Relaxed point defects in InGa3N4 (I-42m)

Each is one defect in a periodic cell, named by the atoms that it adds and removes. Nearby atoms may have rearranged, and its site needn't be the most stable one. Unless it was free, the lattice is the bulk crystal's, which may come from another functional.

N in place of one In atom (Ga30In9N41, charge +1, atomic moments summing to 0.8 μB), loosely relaxed in r2SCAN:
80
Lattice="4.6292 0 9.2005 -9.2584 4.6292 0 -4.6292 -9.2584 0" pbc="T T T"
In -4.59 -4.616 0.001
Ga -11.596 -2.368 0.031
Ga -6.845 -7.044 0.062
Ga -7.077 2.403 0.061
N -1.018 -0.999 0.778
N -3.394 -8.02 1.228
N -10.526 -5.858 1.21
N -5.825 -5.876 1.212
N -8.023 -3.41 1.211
N -3.332 -3.33 1.211
N -10.519 -1.247 1.226
N -5.886 -1.239 1.204
N -8.063 1.221 1.204
N -3.412 1.235 1.198
Ga -2.253 0.078 2.226
Ga -9.223 2.371 2.232
Ga -4.591 -6.97 2.282
Ga -11.616 -4.606 2.269
Ga -6.932 -4.643 2.282
Ga -2.315 -4.625 2.308
Ga -9.28 -2.338 2.285
Ga -4.618 -2.289 2.282
Ga -6.97 -0.016 2.286
Ga -4.654 2.313 2.286
N -1.07 -3.502 3.342
N -3.481 -1.045 3.32
N -8.186 -5.717 3.359
N -3.556 -5.7 3.411
N -10.348 -3.567 3.375
N -5.686 -3.556 3.365
N -8.203 -1.094 3.37
N 1.046 -1.064 3.371
N -5.72 1.06 3.358
N -1.064 1.089 3.392
In -2.317 -6.967 4.604
In -6.957 -6.935 4.603
Ga -9.285 -4.655 4.567
Ga -4.653 -4.638 4.628
In -6.953 -2.333 4.574
In -2.325 -2.313 4.605
Ga -9.274 -0.027 4.592
Ga -4.62 0.01 4.574
Ga -0.01 -0.003 4.619
In -6.993 2.281 4.556
N -8.199 -3.589 5.793
N -3.54 -3.589 5.836
N 1.041 -3.571 5.806
N -5.693 -1.101 5.786
N -1.115 -1.049 5.835
N -3.597 1.125 5.843
N -5.759 3.532 5.765
N -3.548 -8.193 5.87
N -1.053 -5.792 5.873
N -5.775 -5.694 5.898
Ga -4.65 -6.946 6.928
Ga -2.29 -4.677 6.918
Ga -4.634 -2.34 6.9
Ga -0.05 -2.329 6.882
Ga 2.291 -0.095 6.906
Ga -6.972 -0.044 6.862
Ga -2.37 0.022 6.914
Ga -4.754 2.32 6.892
Ga -7.031 -4.574 6.973
Ga -9.192 -2.411 6.96
N -3.297 -5.984 8.002
N -5.86 -3.423 8.008
N -1.244 -3.413 7.989
N -8.009 -1.274 7.991
N -3.411 -1.25 7.983
N 1.152 -1.238 7.974
N -5.922 1.196 7.952
N -1.368 1.339 7.999
N -1.008 -8.467 8.232
N -3.856 3.626 8.237
N 4.395 -0.222 8.998
Ga 2.297 -2.294 9.106
In -4.588 -4.688 9.193
Ga -2.328 -2.33 9.196
In -4.675 -0.026 9.188
In -0.079 0.046 9.182

N in place of one In atom (Ga30In9N41, charge -1, atomic moments summing to 0.7 μB), loosely relaxed in r2SCAN:
80
Lattice="4.6292 0 9.2005 -9.2584 4.6292 0 -4.6292 -9.2584 0" pbc="T T T"
Ga -2.253 -2.328 0.039
In -4.614 -0.006 0.019
Ga -6.936 -6.911 0.073
N -5.001 -8.414 0.383
N -3.698 -8.005 0.897
N -10.526 -5.879 1.179
N -5.89 -5.796 1.241
N -8.034 -3.392 1.196
N -3.399 -3.433 1.216
N -10.554 -1.304 1.176
N -5.859 -1.26 1.218
N -8.016 1.197 1.208
N -3.378 1.242 1.233
N -1.263 -1.363 1.282
Ga -11.713 -4.681 2.167
Ga -2.2 -0.028 2.226
Ga -4.7 -6.916 2.302
Ga -2.318 -4.656 2.288
Ga -6.959 -4.593 2.312
Ga -9.293 -2.337 2.268
Ga -4.597 -2.322 2.297
Ga -6.947 -0.017 2.288
Ga -9.28 2.285 2.26
Ga -4.649 2.312 2.283
N -10.429 -3.591 3.282
N -8.197 -5.705 3.369
N -3.542 -5.749 3.374
N -5.686 -3.559 3.389
N -1.068 -3.63 3.398
N -8.193 -1.118 3.365
N -3.537 -1.069 3.368
N 1.054 -1.087 3.366
N -5.714 1.073 3.377
N -1.043 1.078 3.413
In -2.307 -6.98 4.606
Ga -9.297 -4.63 4.557
Ga -4.614 -4.65 4.596
In -6.925 -2.321 4.595
In -2.283 -2.312 4.556
Ga -9.248 -0.045 4.611
Ga -4.607 -0.003 4.579
Ga 0.039 -0.002 4.633
In -6.935 2.337 4.59
In -2.323 2.31 4.606
N -5.67 -5.729 5.81
N -8.183 -3.572 5.769
N -3.517 -3.57 5.795
N 1.084 -3.55 5.793
N -5.686 -1.08 5.797
N -1.056 -1.084 5.818
N -3.554 1.066 5.81
N -5.688 3.563 5.827
N -3.458 -8.221 5.91
N -1.051 -5.777 5.852
Ga -4.616 -6.97 6.914
Ga -6.987 -4.692 6.916
Ga -2.29 -4.646 6.889
Ga -9.153 -2.339 6.919
Ga -4.608 -2.33 6.869
Ga 0.028 -2.31 6.9
Ga -6.9 0.036 6.866
Ga -2.311 -0.002 6.893
Ga 2.433 -0.054 7.034
Ga -4.582 2.357 6.955
N -5.856 -3.411 7.927
N -7.982 -1.178 7.929
N -3.353 -5.893 7.984
N -1.226 -3.393 7.967
N -3.385 -1.256 7.97
N 1.271 -1.261 8.023
N -5.85 1.233 7.969
N -1.222 1.21 7.987
N -3.384 3.396 7.972
N -0.917 -7.999 8.302
Ga -6.971 -2.333 9.081
Ga -2.381 2.329 9.15
In -4.64 -4.646 9.175
In 0.012 -4.63 9.185
Ga -2.306 -2.32 9.191
In -4.644 -0.023 9.189

Ga in place of one N atom (Ga31In10N39, charge +2), loosely relaxed in r2SCAN:
80
Lattice="4.6292 0 9.2005 -9.2584 4.6292 0 -4.6292 -9.2584 0" pbc="T T T"
Ga -6.929 -6.949 0.004
In -13.721 -4.573 0.048
In -4.633 -4.619 0.022
Ga -2.301 -2.274 0.003
N -10.38 -6.054 1.122
N -5.936 -5.806 1.236
N -8.059 -3.39 1.179
N -3.395 -3.351 1.209
N -10.687 -1.373 1.209
N -5.88 -1.242 1.207
N -1.17 -1.199 1.203
N -8.036 1.209 1.195
N -3.337 1.192 1.202
Ga -12.045 -2.892 1.781
Ga -6.999 -4.583 2.314
Ga -2.395 -4.561 2.335
Ga -9.235 -2.333 2.262
Ga -4.652 -2.299 2.304
Ga -6.949 -0.016 2.279
Ga -2.285 -0.015 2.303
Ga -4.547 2.203 2.297
Ga -9.274 2.278 2.269
Ga -11.402 -5.126 2.358
Ga -4.827 -6.755 2.504
N -10.498 -3.563 3.242
N -1.074 -3.571 3.343
N -8.23 -1.087 3.344
N -8.232 -5.701 3.372
N -5.75 -3.52 3.389
N -3.549 -1.082 3.37
N 1.061 -1.147 3.398
N -5.717 1.055 3.375
N -3.588 -5.539 3.511
N -1.135 1.085 3.451
In -2.394 -6.897 4.65
Ga -9.297 -4.664 4.605
Ga -0.028 -4.641 4.577
In -6.975 -2.283 4.6
In -2.289 -2.31 4.57
Ga -4.625 -0.012 4.589
Ga 0 0.007 4.613
Ga -4.676 -4.52 4.678
In -6.939 2.25 4.658
In -2.38 2.319 4.65
N -3.536 -8.206 5.83
N -5.706 -5.717 5.801
N -1.089 -5.707 5.799
N -8.228 -3.555 5.775
N 1.033 -3.57 5.805
N -3.509 -3.51 5.822
N -5.722 -1.062 5.809
N -1.069 -1.089 5.807
N -3.589 1.056 5.835
N -5.725 3.544 5.825
Ga -6.97 -4.675 6.834
Ga -4.554 -2.267 6.827
Ga -4.629 -6.959 6.887
Ga -0.044 -6.952 6.862
Ga -2.311 -4.62 6.9
Ga -0.01 -2.313 6.909
Ga -6.952 0.047 6.859
Ga -2.313 -0.014 6.878
Ga 2.332 -0.007 6.94
Ga -4.641 2.305 6.919
N -5.767 -3.454 7.804
N -8.068 -1.203 7.902
N -1.222 1.196 7.939
N -1.179 -8.027 8.028
N -3.368 -5.897 7.955
N -1.237 -3.397 7.987
N -3.399 -1.228 7.995
N 1.244 -1.246 7.978
N -5.892 1.23 7.997
N -3.371 3.364 7.957
Ga -6.817 -2.276 8.755
In -4.616 -4.663 9.15
Ga -2.317 2.23 9.127
Ga -2.313 -2.314 9.188
In -4.657 -0.011 9.188
In 0.006 -0.013 9.195

Ga in place of one N atom (Ga31In10N39, charge +4), loosely relaxed in r2SCAN:
80
Lattice="4.6292 0 9.2005 -9.2584 4.6292 0 -4.6292 -9.2584 0" pbc="T T T"
In -13.853 -4.597 0.034
N -10.442 -5.964 1.159
N -5.961 -5.81 1.162
N -8.039 -3.39 1.178
N -3.402 -3.358 1.201
N -10.59 -1.33 1.202
N -5.883 -1.247 1.21
N -1.207 -1.224 1.22
N -8.028 1.218 1.209
N -3.367 1.208 1.195
Ga -2.632 -7.258 2.025
Ga -7.008 -4.582 2.297
Ga -2.328 -4.505 2.268
Ga -9.145 -2.305 2.279
Ga -4.651 -2.3 2.292
Ga -6.931 -0.004 2.287
Ga -2.35 -0.044 2.285
Ga -4.58 2.234 2.289
Ga -9.271 2.276 2.277
Ga -11.417 -5.052 2.444
Ga -5.072 -6.79 2.457
N -3.513 -5.84 3.258
N -10.465 -3.507 3.278
N -8.226 -5.694 3.362
N -5.697 -3.59 3.358
N -1.075 -3.581 3.361
N -8.179 -1.082 3.373
N -3.566 -1.092 3.379
N 1.048 -1.14 3.412
N -1.146 1.041 3.422
N -5.705 1.068 3.376
Ga -9.262 -4.657 4.62
Ga -4.665 -4.625 4.611
In -6.924 -2.316 4.591
In -2.297 -2.309 4.575
Ga -9.259 -0.012 4.586
Ga -4.635 -0.011 4.594
Ga -0.009 -0.016 4.625
In -6.931 2.248 4.659
In -2.417 2.304 4.657
In -2.335 -6.946 4.798
N -5.712 -5.74 5.78
N -1.061 -5.69 5.825
N -3.519 -3.591 5.756
N 1.045 -3.566 5.81
N -8.2 -3.549 5.779
N -5.706 -1.085 5.81
N -1.085 -1.089 5.809
N -5.719 3.558 5.815
N -3.574 -8.223 5.852
N -3.599 1.061 5.851
Ga -6.96 -4.659 6.842
Ga -4.562 -2.321 6.808
Ga -6.935 0.042 6.844
Ga -4.664 -6.967 6.904
Ga -2.312 -4.622 6.905
Ga -9.267 -2.325 6.872
Ga -0.012 -2.316 6.898
Ga -2.321 -0.018 6.882
Ga 2.317 -0.031 6.935
Ga -4.646 2.327 6.923
N -3.402 -5.886 7.939
N -5.81 -3.446 7.869
N -8.059 -1.194 7.916
N -1.205 -8.015 8
N -1.248 -3.392 7.972
N -3.399 -1.269 7.964
N 1.234 -1.252 7.978
N -5.882 1.233 7.988
N -1.256 1.209 7.961
N -3.381 3.418 8
Ga -6.765 -2.167 8.786
In -4.589 0.021 9.141
Ga -2.356 -6.96 9.155
In -4.615 -4.654 9.168
In -0.007 -4.598 9.188
Ga -2.304 -2.312 9.18
Ga 2.318 -2.291 9.185
In -0.014 -0.018 9.186
Ga -2.323 2.264 9.158

Ga in place of one N atom (Ga31In10N39, charge -2), loosely relaxed in r2SCAN:
80
Lattice="4.6292 0 9.2005 -9.2584 4.6292 0 -4.6292 -9.2584 0" pbc="T T T"
In -4.644 -4.726 0.007
In -9.295 -4.596 0.014
Ga -6.902 2.331 0.002
N -10.361 -5.983 1.23
N -6.032 -5.781 1.23
N -3.449 -3.429 1.198
N -8.058 -3.341 1.216
N -1.301 -1.349 1.221
N -5.869 -1.244 1.21
N -10.417 -1.121 1.185
N -3.347 1.182 1.207
N -7.96 1.266 1.226
Ga -12.596 -3.338 1.267
Ga -7.03 -4.567 2.327
Ga -2.34 -4.635 2.279
Ga -9.284 -2.278 2.292
Ga -4.652 -2.342 2.293
Ga -6.929 -0.002 2.301
Ga -2.289 -0.043 2.288
Ga -4.537 2.249 2.318
Ga -9.24 2.304 2.29
Ga -4.845 -6.825 2.407
Ga -11.418 -4.799 2.414
N -8.176 -5.723 3.428
N -3.603 -5.601 3.442
N -1.071 -3.573 3.359
N -5.751 -3.528 3.405
N -8.171 -1.058 3.388
N -3.558 -1.119 3.36
N -5.668 1.047 3.385
N -10.21 -3.558 3.468
N 1.084 -1.184 3.465
N -1.194 1.054 3.475
In -2.356 -6.963 4.504
Ga -4.646 -4.561 4.648
Ga -0.021 -4.636 4.592
In -6.969 -2.293 4.636
In -2.279 -2.324 4.562
Ga -4.596 -0.033 4.579
Ga -0.005 -0.016 4.571
In -6.908 2.26 4.625
Ga -9.211 -4.635 4.67
In -2.337 2.327 4.692
N -3.581 -8.183 5.774
N -5.697 -5.68 5.84
N -1.113 -5.721 5.779
N 1.052 -3.551 5.798
N -3.509 -3.513 5.809
N -5.684 -1.057 5.8
N -1.071 -1.092 5.815
N -3.57 1.032 5.83
N -5.702 3.538 5.832
N -8.156 -3.555 5.868
Ga -6.937 0.039 6.843
Ga -4.612 -6.934 6.885
Ga -0.029 -6.945 6.882
Ga -6.927 -4.608 6.947
Ga -2.321 -4.641 6.886
Ga -4.553 -2.266 6.859
Ga -0.018 -2.34 6.896
Ga -2.283 0 6.887
Ga 2.268 -0.005 6.857
Ga -4.626 2.287 6.892
N -8.027 -1.158 7.841
N -1.329 -8.008 7.898
N -5.754 -3.351 7.873
N -3.357 3.319 7.925
N -3.413 -5.851 7.978
N -1.242 -3.417 7.989
N 1.224 -1.261 7.963
N -3.348 -1.211 7.981
N -5.876 1.236 7.967
N -1.211 1.233 7.966
Ga -6.827 -2.175 9.004
In 4.521 -0.09 9.108
Ga -2.335 -6.947 9.187
Ga 2.268 -2.367 9.192
Ga -2.313 -2.325 9.196
In 0.008 -0.011 9.195
In -4.561 0.067 9.183

Ga in place of one N atom (Ga31In10N39, charge +3, atomic moments summing to 0.7 μB), loosely relaxed in r2SCAN:
80
Lattice="4.6292 0 9.2005 -9.2584 4.6292 0 -4.6292 -9.2584 0" pbc="T T T"
In -13.75 -4.567 0.032
In -4.631 -4.61 0.002
N -10.43 -5.99 1.144
N -5.948 -5.817 1.192
N -8.046 -3.394 1.18
N -3.396 -3.349 1.198
N -10.634 -1.35 1.204
N -5.886 -1.245 1.207
N -1.179 -1.2 1.197
N -8.037 1.212 1.198
N -3.362 1.206 1.195
Ga -2.688 -7.27 2.033
Ga -7.002 -4.589 2.304
Ga -2.345 -4.502 2.297
Ga -9.174 -2.31 2.271
Ga -4.653 -2.3 2.292
Ga -6.942 -0.007 2.281
Ga -2.323 -0.034 2.279
Ga -4.577 2.227 2.288
Ga -9.271 2.287 2.265
Ga -11.44 -5.051 2.387
Ga -4.974 -6.804 2.464
N -10.477 -3.519 3.263
N -8.232 -5.697 3.364
N -3.52 -5.7 3.38
N -5.714 -3.566 3.368
N -1.067 -3.563 3.357
N -8.198 -1.081 3.365
N -3.559 -1.089 3.367
N 1.051 -1.137 3.403
N -5.712 1.061 3.371
N -1.153 1.054 3.436
Ga -9.281 -4.66 4.613
Ga -4.652 -4.593 4.623
In -6.943 -2.31 4.593
In -2.297 -2.303 4.575
Ga -9.265 -0.004 4.584
Ga -4.634 -0.017 4.586
Ga -0.008 -0.007 4.618
In -6.936 2.252 4.648
In -2.406 2.309 4.653
In -2.348 -6.924 4.778
N -3.563 -8.222 5.846
N -5.703 -5.734 5.776
N -1.061 -5.686 5.824
N -8.213 -3.554 5.775
N -3.516 -3.559 5.782
N 1.047 -3.566 5.811
N -5.714 -1.08 5.807
N -1.077 -1.089 5.811
N -3.596 1.049 5.837
N -5.723 3.548 5.815
Ga -6.961 -4.674 6.831
Ga -4.569 -2.306 6.819
Ga -4.654 -6.965 6.896
Ga -0.019 -6.956 6.874
Ga -2.312 -4.615 6.908
Ga -0.008 -2.316 6.904
Ga -6.941 0.034 6.856
Ga -2.322 -0.02 6.881
Ga 2.327 -0.026 6.939
Ga -4.645 2.308 6.915
N -5.795 -3.457 7.841
N -3.388 -5.893 7.943
N -8.059 -1.203 7.916
N -1.196 -8.027 8.006
N -1.241 -3.394 7.983
N -3.403 -1.258 7.975
N 1.239 -1.251 7.978
N -5.887 1.228 7.99
N -1.242 1.201 7.952
N -3.374 3.375 7.957
Ga -6.846 -2.283 8.809
Ga -2.326 2.25 9.141
Ga -2.331 -6.963 9.169
In -4.616 -4.66 9.157
Ga -2.31 -2.314 9.183
Ga 2.333 -2.275 9.189
In -4.627 -0.004 9.158
In -0.006 -0.019 9.188

Ga in place of one N atom (Ga31In10N39, charge +1, atomic moments summing to 0.7 μB), loosely relaxed in r2SCAN:
80
Lattice="4.6292 0 9.2005 -9.2584 4.6292 0 -4.6292 -9.2584 0" pbc="T T T"
In -4.632 -4.628 0.006
Ga -6.951 -2.327 -0.001
Ga -2.296 -2.282 0.001
In -9.325 -0.07 0.027
In -4.623 -0.015 0
N -10.427 -5.984 1.204
N -5.954 -5.795 1.225
N -8.066 -3.384 1.205
N -3.395 -3.363 1.205
N -10.728 -1.438 1.228
N -5.878 -1.25 1.208
N -1.156 -1.181 1.175
N -8.043 1.189 1.193
N -3.351 1.209 1.201
Ga -12.248 -2.968 1.53
Ga -7.008 -4.584 2.327
Ga -2.393 -4.599 2.321
Ga -9.269 -2.365 2.322
Ga -4.648 -2.309 2.302
Ga -6.949 -0.019 2.285
Ga -2.285 -0.01 2.281
Ga -4.561 2.238 2.309
Ga -9.244 2.305 2.26
Ga -4.87 -6.757 2.512
Ga -11.369 -4.914 2.482
N -1.074 -3.565 3.312
N -8.187 -5.731 3.406
N -5.745 -3.524 3.395
N -8.218 -1.082 3.352
N -3.538 -1.085 3.355
N 1.077 -1.146 3.418
N -5.702 1.049 3.372
N -1.142 1.066 3.45
N -3.602 -5.575 3.486
N -10.271 -3.597 3.473
In -2.366 -6.945 4.573
Ga -0.026 -4.625 4.563
In -6.975 -2.288 4.611
In -2.274 -2.309 4.555
Ga -4.61 -0.016 4.579
Ga 0.001 -0.007 4.608
In -6.912 2.268 4.637
Ga -9.216 -4.676 4.682
Ga -4.666 -4.537 4.667
In -2.362 2.293 4.672
N -3.546 -8.202 5.81
N -5.69 -5.728 5.802
N -1.116 -5.693 5.761
N -8.167 -3.557 5.848
N -3.503 -3.508 5.797
N 1.038 -3.539 5.781
N -5.708 -1.056 5.799
N -1.079 -1.083 5.819
N -3.58 1.039 5.848
N -5.696 3.52 5.861
Ga -0.068 -6.93 6.826
Ga -4.541 -2.264 6.822
Ga -6.945 0.071 6.83
Ga -4.615 -6.961 6.89
Ga -6.924 -4.685 6.864
Ga -2.319 -4.622 6.885
Ga -0.012 -2.316 6.904
Ga -2.311 -0.012 6.912
Ga 2.314 -0.01 6.91
Ga -4.628 2.278 6.944
N -5.728 -3.444 7.797
N -8.087 -1.141 7.819
N -1.247 -7.995 7.964
N -3.391 -5.87 7.961
N -1.247 -3.398 7.983
N -3.399 -1.232 8.007
N 1.242 -1.249 7.977
N -5.883 1.21 8.012
N -1.219 1.217 7.967
N -3.354 3.35 7.969
Ga -6.924 -2.324 8.662
In -9.143 -4.536 9.132
Ga -2.323 -6.934 9.191
In -4.639 -4.649 9.185
Ga -2.31 2.256 9.184

Ga in place of one N atom (Ga31In10N39, charge -1, atomic moments summing to 0.7 μB), loosely relaxed in r2SCAN:
80
Lattice="4.6292 0 9.2005 -9.2584 4.6292 0 -4.6292 -9.2584 0" pbc="T T T"
In -4.652 -4.679 0.007
In -9.281 -4.618 0.012
In -9.231 0.022 0.005
Ga -6.902 2.306 0.001
N -10.366 -5.995 1.23
N -6.023 -5.767 1.225
N -3.431 -3.403 1.201
N -8.064 -3.346 1.213
N -1.245 -1.286 1.197
N -10.51 -1.217 1.186
N -5.871 -1.244 1.208
N -7.983 1.242 1.215
N -3.342 1.189 1.202
Ga -3.318 -7.953 1.345
Ga -7.033 -4.563 2.331
Ga -2.353 -4.626 2.284
Ga -9.287 -2.305 2.305
Ga -4.652 -2.329 2.296
Ga -6.931 -0.006 2.298
Ga -2.286 -0.031 2.286
Ga -4.536 2.239 2.321
Ga -9.23 2.313 2.282
Ga -4.858 -6.778 2.43
Ga -11.363 -4.815 2.444
N -1.07 -3.565 3.336
N -8.176 -5.726 3.428
N -3.601 -5.587 3.449
N -5.75 -3.523 3.403
N -8.186 -1.062 3.374
N -3.549 -1.109 3.358
N -5.673 1.042 3.386
N -10.201 -3.568 3.495
N 1.095 -1.172 3.451
N -1.176 1.062 3.461
In -2.358 -6.959 4.512
Ga -0.022 -4.628 4.579
In -6.976 -2.289 4.629
In -2.278 -2.322 4.561
Ga -4.6 -0.034 4.584
Ga 0 -0.012 4.573
In -6.906 2.26 4.629
Ga -9.202 -4.65 4.69
Ga -4.651 -4.553 4.65
In -2.339 2.315 4.686
N -3.572 -8.185 5.775
N -5.693 -5.69 5.829
N -1.113 -5.708 5.77
N 1.051 -3.553 5.798
N -3.515 -3.509 5.809
N -5.695 -1.061 5.809
N -1.071 -1.089 5.81
N -3.57 1.031 5.834
N -5.697 3.528 5.848
N -8.153 -3.552 5.877
Ga -4.612 -6.942 6.882
Ga -0.043 -6.935 6.865
Ga -6.919 -4.63 6.925
Ga -2.323 -4.635 6.882
Ga -4.555 -2.269 6.859
Ga -0.015 -2.331 6.894
Ga -6.943 0.045 6.851
Ga -2.289 -0.006 6.893
Ga 2.271 -0.007 6.86
Ga -4.625 2.273 6.909
N -1.323 -7.996 7.901
N -5.757 -3.379 7.874
N -8.05 -1.159 7.857
N -3.348 3.319 7.935
N -3.409 -5.854 7.969
N -1.248 -3.405 7.98
N 1.23 -1.258 7.965
N -3.364 -1.215 7.989
N -5.876 1.225 7.986
N -1.21 1.226 7.963
Ga -6.854 -2.214 8.92
In -4.699 4.581 9.044
Ga -2.335 -6.936 9.187
Ga -2.318 -2.322 9.197
Ga 2.288 -2.341 9.195
In 0.01 -0.011 9.196

In in place of one N atom (Ga30In11N39, charge +2, atomic moments summing to 1.4 μB), loosely relaxed in r2SCAN:
80
Lattice="4.6292 0 9.2005 -9.2584 4.6292 0 -4.6292 -9.2584 0" pbc="T T T"
In -4.656 -4.615 0.002
N -10.38 -6.013 1.201
N -6.022 -5.756 1.195
N -8.07 -3.359 1.202
N -3.416 -3.372 1.205
N -10.635 -1.345 1.185
N -5.877 -1.247 1.213
N -1.199 -1.235 1.203
N -8.013 1.211 1.213
N -3.341 1.192 1.197
In -12.307 -3.022 1.511
Ga -2.375 -4.584 2.288
Ga -7.042 -4.548 2.333
Ga -9.25 -2.329 2.316
Ga -4.654 -2.309 2.305
Ga -6.934 -0.017 2.299
Ga -2.305 -0.031 2.287
Ga -4.535 2.212 2.32
Ga -9.244 2.288 2.278
Ga -5.057 -6.689 2.528
Ga -11.292 -5.012 2.53
N -1.079 -3.583 3.324
N -8.188 -5.725 3.412
N -3.6 -5.654 3.407
N -5.738 -3.538 3.393
N 1.084 -1.161 3.432
N -8.201 -1.077 3.367
N -3.547 -1.094 3.367
N -5.689 1.044 3.388
N -10.268 -3.582 3.456
N -1.161 1.063 3.451
In -2.349 -6.953 4.609
Ga -4.663 -4.57 4.645
Ga -0.024 -4.635 4.573
In -6.963 -2.293 4.617
In -2.272 -2.315 4.555
Ga -4.611 -0.029 4.594
Ga 0.004 -0.008 4.605
Ga -9.211 -4.661 4.688
In -6.906 2.252 4.656
In -2.382 2.3 4.703
N -3.56 -8.199 5.809
N -5.697 -5.718 5.811
N -1.102 -5.702 5.779
N -3.502 -3.539 5.775
N 1.033 -3.545 5.787
N -5.705 -1.069 5.818
N -1.077 -1.084 5.807
N -8.164 -3.549 5.856
N -3.585 1.034 5.857
N -5.697 3.532 5.857
Ga -0.046 -6.936 6.849
Ga -4.521 -2.287 6.811
Ga -6.943 0.085 6.821
Ga -4.626 -6.958 6.891
Ga -6.927 -4.657 6.881
Ga -2.317 -4.631 6.886
Ga -0.02 -2.316 6.899
Ga -2.3 -0.017 6.901
Ga 2.293 -0.014 6.896
Ga -4.628 2.287 6.93
N -5.739 -3.43 7.839
N -8.08 -1.133 7.847
N -1.264 -7.995 7.95
N -3.402 -5.869 7.952
N -1.257 -3.393 7.973
N 1.236 -1.254 7.973
N -3.386 -1.239 7.989
N -5.879 1.222 8.002
N -1.223 1.215 7.964
N -3.348 3.358 7.978
Ga -6.734 -2.108 8.656
In -4.656 4.606 9.086
Ga -2.348 -6.94 9.172
In -4.62 -4.649 9.197
Ga -2.317 -2.319 9.198
Ga 2.306 -2.308 9.196
In -4.615 -0.002 9.196
In 0.002 -0.02 9.198
Ga -2.29 2.261 9.191

In in place of one N atom (Ga30In11N39, charge +4), loosely relaxed in r2SCAN:
80
Lattice="4.6292 0 9.2005 -9.2584 4.6292 0 -4.6292 -9.2584 0" pbc="T T T"
In -13.873 -4.62 0.015
N -10.397 -5.99 1.156
N -5.997 -5.776 1.167
N -8.059 -3.366 1.181
N -3.407 -3.364 1.207
N -10.577 -1.304 1.166
N -5.88 -1.245 1.211
N -1.208 -1.238 1.224
N -8.009 1.228 1.214
N -3.345 1.193 1.192
In -2.857 -7.459 1.823
Ga -7.039 -4.541 2.306
Ga -2.337 -4.54 2.263
Ga -9.192 -2.293 2.276
Ga -4.651 -2.302 2.295
Ga -2.335 -0.051 2.289
Ga -6.93 -0.01 2.29
Ga -4.541 2.207 2.296
Ga -9.263 2.273 2.277
Ga -11.298 -5.161 2.537
Ga -5.198 -6.674 2.567
N -3.564 -5.804 3.286
N -10.425 -3.551 3.303
N -1.077 -3.591 3.347
N -8.213 -5.704 3.377
N -5.712 -3.572 3.368
N -8.189 -1.081 3.369
N -3.564 -1.092 3.38
N 1.063 -1.145 3.422
N -5.701 1.066 3.382
N -1.156 1.05 3.443
Ga -9.248 -4.654 4.641
Ga -4.663 -4.604 4.618
In -6.939 -2.305 4.596
In -2.283 -2.311 4.561
Ga -9.27 -0.017 4.581
Ga -4.632 -0.02 4.599
Ga 0.002 -0.009 4.634
In -2.334 -6.947 4.739
In -6.926 2.232 4.688
In -2.429 2.304 4.708
N -3.503 -3.583 5.75
N -3.562 -8.211 5.843
N -5.709 -5.725 5.79
N -1.069 -5.702 5.811
N 1.03 -3.567 5.808
N -8.192 -3.547 5.798
N -5.71 -1.084 5.819
N -1.079 -1.089 5.804
N -5.711 3.554 5.827
N -3.609 1.046 5.867
Ga -4.53 -2.317 6.792
Ga -6.942 0.064 6.836
Ga -4.649 -6.96 6.897
Ga -0.019 -6.955 6.871
Ga -6.956 -4.651 6.858
Ga -2.307 -4.631 6.896
Ga -0.018 -2.314 6.903
Ga -2.309 -0.022 6.886
Ga 2.313 -0.023 6.929
Ga -4.646 2.324 6.935
N -3.396 -5.884 7.939
N -5.782 -3.44 7.856
N -8.067 -1.177 7.905
N -1.212 -8.016 7.995
N -1.254 -3.394 7.971
N -3.391 -1.262 7.964
N 1.236 -1.253 7.976
N -5.885 1.234 7.993
N -1.242 1.212 7.956
N -3.374 3.409 8
Ga -6.662 -2.062 8.684
In -4.567 0.041 9.146
Ga -2.35 -6.958 9.155
In -4.598 -4.65 9.165
In -0.015 -4.591 9.194
Ga -2.307 -2.31 9.183
Ga 2.311 -2.297 9.192
In -0.008 -0.02 9.186
Ga -2.307 2.264 9.159
